Relaxed point defects in Zr3Cu4Ge6 (I4/mmm)

Each is one defect in a periodic cell, named by the atoms that it adds and removes. Nearby atoms may have rearranged, and its site needn't be the most stable one. Unless it was free, the lattice is the bulk crystal's, which may come from another functional.

One interstitial N atom (Cu36Ge54NZr27), relaxed in r2SCAN with the lattice free:
118
Lattice="-11.43 0 0 0 -11.3556 0 17.145 17.0334 14.5371" pbc="T T T"
Zr -7.623 -7.574 0.01
Zr -3.809 -7.584 0.012
Zr -0.006 -7.584 0.012
Zr -7.623 -3.8 0.01
Zr -3.809 -3.79 0.012
Zr -0.006 -3.79 0.012
Zr -7.623 -0.009 0.029
Ge -9.53 -9.473 1.203
Ge -5.715 -9.473 1.203
Ge -1.908 -9.475 1.208
Ge -9.527 -5.687 1.224
Ge -5.718 -5.687 1.224
Ge -1.908 -5.687 1.22
Ge -9.53 -1.9 1.203
Ge -5.715 -1.9 1.203
Ge -1.908 -1.898 1.208
Cu -5.715 -7.586 2.645
Cu -1.908 -7.584 2.647
Cu 1.899 -7.586 2.645
Cu -7.623 -5.687 2.643
Cu -3.813 -5.687 2.636
Cu -0.003 -5.687 2.636
Cu -5.715 -3.788 2.645
Cu -1.908 -3.789 2.647
Cu 1.899 -3.788 2.645
Cu -7.623 -1.904 2.622
Cu -3.81 -1.897 2.635
Cu -0.005 -1.897 2.635
Cu -5.711 -0.009 2.643
Cu -1.908 -0.009 2.644
Cu 1.896 -0.009 2.643
Cu -7.623 1.886 2.622
Cu -3.81 1.879 2.635
Cu -0.005 1.879 2.635
Ge -3.812 -3.795 4.239
Ge -0.003 -3.795 4.239
Ge 3.807 -3.794 4.238
Ge -3.811 -0.009 4.242
Ge -0.005 -0.009 4.242
Ge 3.807 -0.009 4.224
Ge -3.812 3.777 4.239
Ge -0.003 3.777 4.239
Ge 3.807 3.776 4.238
Zr -1.908 -1.913 5.099
Zr 1.909 -1.907 5.06
Zr 5.706 -1.907 5.06
Zr -1.908 1.895 5.099
Zr 1.909 1.889 5.06
Zr 5.706 1.889 5.06
Zr -1.908 5.669 5.075
Zr 1.899 5.669 5.08
Zr 5.716 5.669 5.08
Ge 0.044 -1.929 7.24
Ge 3.807 -1.92 7.248
Ge 7.571 -1.929 7.24
Ge -1.908 -0.009 7.18
Ge 1.939 -0.009 7.218
Ge 5.675 -0.009 7.218
Ge 0.044 1.911 7.24
Ge 3.807 1.902 7.248
Ge 7.571 1.911 7.24
Ge -1.908 3.784 7.262
Ge 1.908 3.786 7.257
Ge 5.707 3.786 7.257
Ge -0.003 5.669 7.258
Ge 3.807 5.669 7.251
Ge 7.618 5.669 7.258
Ge -1.908 7.554 7.262
Ge 1.908 7.551 7.257
Ge 5.707 7.551 7.257
N 9.522 -0.009 9.137
Zr 0.19 -0.009 9.429
Zr 3.807 -0.009 9.432
Zr 7.425 -0.009 9.429
Zr 0 3.758 9.431
Zr 3.807 3.795 9.444
Zr 7.614 3.758 9.431
Zr 3.807 7.542 9.444
Zr 0 7.58 9.431
Zr 7.614 7.58 9.431
Ge 9.522 1.849 10.298
Ge 1.949 1.916 10.324
Ge 5.666 1.916 10.324
Ge 1.893 5.669 10.29
Ge 5.722 5.669 10.29
Ge 9.522 5.669 10.26
Ge 1.949 9.422 10.324
Ge 5.666 9.422 10.324
Ge 9.522 9.489 10.298
Cu 5.712 3.789 11.911
Cu 13.332 3.789 11.911
Cu 9.522 3.865 11.924
Cu 3.807 5.669 11.877
Cu 7.602 5.669 11.895
Cu 11.442 5.669 11.895
Cu 5.712 7.549 11.911
Cu 9.522 7.472 11.924
Cu 13.332 7.549 11.911
Cu 3.807 9.447 11.933
Cu 7.642 9.483 11.856
Cu 11.402 9.483 11.856
Cu 5.694 11.347 11.904
Cu 13.351 11.347 11.904
Cu 3.807 13.247 11.933
Cu 7.642 13.21 11.856
Cu 11.402 13.21 11.856
Cu 9.522 11.347 12.019
Ge 15.237 7.546 13.339
Ge 7.624 7.585 13.322
Ge 11.42 7.585 13.322
Ge 7.624 15.109 13.322
Ge 11.42 15.109 13.322
Ge 15.237 15.147 13.339
Ge 7.583 11.347 13.358
Ge 11.461 11.347 13.358
Ge 15.237 11.347 13.352
Zr 5.728 5.669 14.507
Zr 13.317 5.669 14.507

One interstitial F atom (Cu36FGe54Zr27), relaxed in r2SCAN with the lattice free:
118
Lattice="-11.3912 0 0 0 -11.3936 -0.0008 17.0868 17.0914 14.5813" pbc="T T T"
Zr -7.599 -11.386 -0.001
Zr -3.796 -11.386 -0.001
Zr -7.597 -3.79 0.003
Zr -3.798 -3.79 0.003
Zr -0.002 -3.78 0.015
Zr -0.002 -0.004 0.014
Ge -9.492 -9.481 1.212
Ge -5.698 -9.483 1.202
Ge -1.904 -9.481 1.212
Ge -9.49 -5.691 1.216
Ge -5.698 -5.694 1.205
Ge -1.906 -5.691 1.216
Ge -9.488 -1.891 1.21
Ge -5.698 -1.9 1.196
Ge -1.907 -1.891 1.21
Cu -5.698 -7.59 2.646
Cu -7.59 -5.696 2.643
Cu -3.805 -5.696 2.643
Cu -0.002 -5.714 2.634
Cu -5.698 -3.797 2.637
Cu -1.908 -3.789 2.649
Cu 1.904 -3.789 2.649
Cu -7.585 -1.895 2.64
Cu -3.81 -1.895 2.64
Cu -0.002 -1.892 2.634
Cu -5.698 0.004 2.622
Cu -1.91 0.012 2.638
Cu 1.906 0.012 2.638
Cu -7.59 1.912 2.639
Cu -3.805 1.912 2.639
Cu -0.002 1.912 2.635
Cu -1.907 -7.589 2.652
Cu 1.902 -7.589 2.652
Ge -3.814 -3.805 4.248
Ge -0.002 -3.797 4.204
Ge 3.809 -3.805 4.248
Ge -3.823 0.026 4.238
Ge -0.002 0.008 4.222
Ge 3.819 0.026 4.238
Ge -3.803 3.801 4.253
Ge -0.002 3.799 4.251
Ge 3.798 3.801 4.253
Zr -1.979 -1.867 5.048
Zr 1.975 -1.867 5.048
Zr 5.693 -1.896 5.092
Zr -1.903 1.905 5.077
Zr 1.898 1.905 5.077
Zr 5.693 1.908 5.107
Zr -1.907 5.687 5.095
Zr 1.903 5.687 5.095
Zr 5.693 5.69 5.096
Ge -0.002 -2.324 6.736
Ge 3.799 -1.899 7.284
Ge 7.588 -1.899 7.284
Ge -1.922 0.035 7.264
Ge 1.918 0.035 7.264
Ge 5.693 -0.004 7.288
Ge -0.002 1.859 7.269
Ge 3.779 1.874 7.277
Ge 7.608 1.874 7.277
Ge -1.913 3.786 7.283
Ge 1.909 3.786 7.283
Ge 5.693 3.778 7.282
Ge -0.002 5.641 7.27
Ge 3.828 5.658 7.278
Ge 7.559 5.658 7.278
Ge -1.946 7.517 7.295
Ge 1.942 7.517 7.295
Ge 5.693 7.605 7.286
F -0.002 9.575 8.614
Zr 3.779 -0.007 9.478
Zr 7.608 -0.007 9.478
Zr -0.002 3.789 9.467
Zr 3.799 3.804 9.476
Zr 7.588 3.804 9.476
Zr -0.002 7.512 9.517
Zr 3.787 7.616 9.475
Zr 7.6 7.616 9.475
Zr -0.002 0.139 9.556
Ge 1.912 1.923 10.334
Ge 5.693 1.903 10.31
Ge 9.475 1.923 10.334
Ge 1.904 5.692 10.326
Ge 5.693 5.701 10.303
Ge 9.483 5.692 10.326
Ge 5.693 9.5 10.319
Ge 1.972 9.501 10.494
Ge 9.415 9.501 10.494
Cu 5.693 3.805 11.918
Cu 9.48 3.81 11.939
Cu 13.298 3.81 11.939
Cu 3.807 5.692 11.923
Cu 7.58 5.692 11.923
Cu 11.389 5.696 11.929
Cu 5.693 7.586 11.911
Cu 11.389 9.497 11.915
Cu 5.693 11.409 11.912
Cu 3.811 13.305 11.931
Cu 7.576 13.305 11.931
Cu 9.476 7.557 11.976
Cu 13.302 7.557 11.976
Cu 3.866 9.497 12.005
Cu 7.521 9.497 12.005
Cu 9.476 11.445 11.979
Cu 13.302 11.445 11.979
Cu 11.389 13.308 11.956
Ge 7.569 7.575 13.387
Ge 11.389 7.596 13.376
Ge 15.209 7.575 13.387
Ge 7.569 11.419 13.39
Ge 11.389 11.398 13.378
Ge 15.209 11.419 13.39
Ge 7.586 15.196 13.377
Ge 11.389 15.204 13.368
Ge 15.193 15.196 13.377
Zr 5.693 9.5 14.572
Zr 9.487 9.5 14.567
Zr 13.291 9.5 14.567
